Relaxed structures: Fm-3m Co(111) on Fm-3m TiC(100)

9 cells of Co(111) on 5 of TiC(100), with [1-21] along [001]; the film is strained by +0.9% and −2.9% in the plane and +1.2% along its normal. The learned potential PET-MAD placed the film on the substrate, for up to three pairs of terminations. DFT then relaxed up to 6 Å on each side of the interface, with the rest of the substrate held and the rest of the film rigid, and the same atoms of each slab alone.

The interface (C30Co54Ti30), relaxed in r2SCAN+rVV10:
114
Lattice="3.0589 3.0589 0 -9.1767 6.1178 0 0 0 36" pbc="T T F"
C -3.06 3.059 6.532
C -0.001 3.059 6.532
C 3.058 3.059 6.532
C -6.119 6.118 6.532
C -3.06 6.118 6.532
Ti -1.531 1.53 6.632
Ti 1.528 1.53 6.632
Ti -4.59 4.589 6.632
Ti -1.531 4.589 6.632
Ti -4.59 7.648 6.632
Ti -0.001 0.002 8.721
C -1.531 1.529 8.705
C 1.528 1.529 8.705
Ti -3.06 3.061 8.721
Ti -0.001 3.061 8.721
C -4.59 4.588 8.705
C -1.531 4.588 8.705
Ti -6.119 6.12 8.721
Ti -3.06 6.12 8.721
C -4.59 7.647 8.705
Ti -1.53 1.532 10.866
Ti 1.528 1.532 10.866
C -3.059 3.058 10.858
C 0 3.058 10.858
C 3.059 3.058 10.858
Ti -4.589 4.591 10.866
Ti -1.53 4.591 10.866
C -6.118 6.117 10.858
C -3.059 6.117 10.858
Ti -4.589 7.649 10.866
Ti 0.001 0.004 13.003
C -1.527 1.532 13.032
C 1.531 1.533 13.035
Ti -3.057 3.062 13.004
Ti 0.001 3.061 13.003
C -4.587 4.592 13.032
C -1.528 4.591 13.03
Ti -6.117 6.12 13.003
Ti -3.057 6.121 13.003
C -4.587 7.651 13.034
Ti -1.526 1.532 15.133
Ti 1.535 1.536 15.127
Ti -4.585 4.597 15.131
Ti -1.524 4.593 15.133
Ti -4.587 7.653 15.129
C 0.007 0.005 15.187
C -3.054 3.064 15.171
C 0.004 3.06 15.177
C -6.118 6.122 15.179
C -3.055 6.127 15.177
Ti 0.016 0.023 17.241
Ti -3.054 3.075 17.221
Ti -0.007 3.059 17.227
Ti -6.122 6.112 17.23
Ti -3.034 6.127 17.226
C -1.548 1.527 17.541
C -4.568 4.602 17.523
C -1.523 4.599 17.497
C 1.557 1.564 17.587
C -4.602 7.623 17.572
Co 1.439 3.21 19.298
Co -0.338 4.816 19.313
Co -4.446 5.923 19.284
Co -6.082 7.636 19.286
Co -1.089 2.45 19.399
Co -4.954 3.619 19.415
Co -2.638 4.328 19.365
Co -6.846 5.154 19.419
Co 0.801 0.918 19.464
Co 0.002 3.487 21.341
Co -5.799 6.229 21.343
Co -0.686 1.126 21.388
Co 1.717 1.83 21.431
Co -2.414 2.847 21.356
Co -4.072 4.562 21.408
Co -1.683 5.217 21.388
Co -8.178 5.553 21.391
Co -3.393 6.884 21.37
Co -2.071 1.45 23.398
Co 0.308 2.129 23.411
Co 2.694 2.815 23.43
Co -3.769 3.152 23.415
Co -1.389 3.826 23.394
Co -5.469 4.849 23.4
Co -3.081 5.53 23.421
Co -7.167 6.544 23.41
Co -4.786 7.226 23.401
Co 0.62 0.746 25.433
Co -1.079 2.446 25.433
Co 1.3 3.125 25.433
Co -5.157 3.465 25.433
Co -2.778 4.145 25.433
Co -0.399 4.825 25.433
Co -6.857 5.165 25.433
Co -4.478 5.844 25.433
Co -6.177 7.544 25.433
Co -0.739 1.086 27.479
Co 1.64 1.766 27.479
Co -2.438 2.785 27.479
Co -0.059 3.465 27.479
Co -4.138 4.485 27.479
Co -1.759 5.165 27.479
Co -8.216 5.505 27.479
Co -5.837 6.184 27.479
Co -3.458 6.864 27.479
Co -2.099 1.426 29.524
Co 0.281 2.106 29.524
Co 2.66 2.786 29.524
Co -3.798 3.125 29.524
Co -1.419 3.805 29.524
Co -5.497 4.825 29.524
Co -3.118 5.505 29.524
Co -7.197 6.524 29.524
Co -4.818 7.204 29.524

The strained slab of Fm-3m Co(111) alone (Co54), relaxed in r2SCAN+rVV10:
54
Lattice="3.0589 3.0589 0 -9.1767 6.1178 0 0 0 24" pbc="T T F"
Co 0.73 0.849 6.968
Co -0.969 2.548 6.968
Co 1.41 3.228 6.968
Co -5.048 3.568 6.968
Co -2.669 4.247 6.968
Co -0.289 4.927 6.968
Co -6.747 5.267 6.968
Co -4.368 5.947 6.968
Co -6.067 7.646 6.968
Co -0.646 1.173 8.938
Co 1.733 1.853 8.938
Co -2.345 2.872 8.938
Co 0.034 3.552 8.938
Co -4.045 4.572 8.938
Co -1.666 5.252 8.938
Co -8.123 5.591 8.938
Co -5.744 6.271 8.938
Co -3.365 6.951 8.938
Co -2.006 1.505 10.992
Co 0.373 2.185 10.992
Co 2.752 2.864 10.992
Co -3.705 3.204 10.992
Co -1.326 3.884 10.992
Co -5.405 4.904 10.992
Co -3.026 5.583 10.992
Co -7.104 6.603 10.992
Co -4.725 7.283 10.992
Co 0.702 0.82 13.023
Co -0.997 2.519 13.023
Co 1.382 3.199 13.023
Co -5.076 3.539 13.023
Co -2.697 4.219 13.023
Co -0.318 4.898 13.023
Co -6.775 5.238 13.023
Co -4.396 5.918 13.023
Co -6.096 7.617 13.023
Co -0.657 1.16 15.068
Co 1.722 1.839 15.068
Co -2.357 2.859 15.068
Co 0.022 3.539 15.068
Co -4.056 4.558 15.068
Co -1.677 5.238 15.068
Co -8.135 5.578 15.068
Co -5.756 6.258 15.068
Co -3.377 6.938 15.068
Co -2.017 1.5 17.113
Co 0.362 2.179 17.113
Co 2.741 2.859 17.113
Co -3.716 3.199 17.113
Co -1.337 3.879 17.113
Co -5.416 4.898 17.113
Co -3.037 5.578 17.113
Co -7.115 6.598 17.113
Co -4.736 7.277 17.113
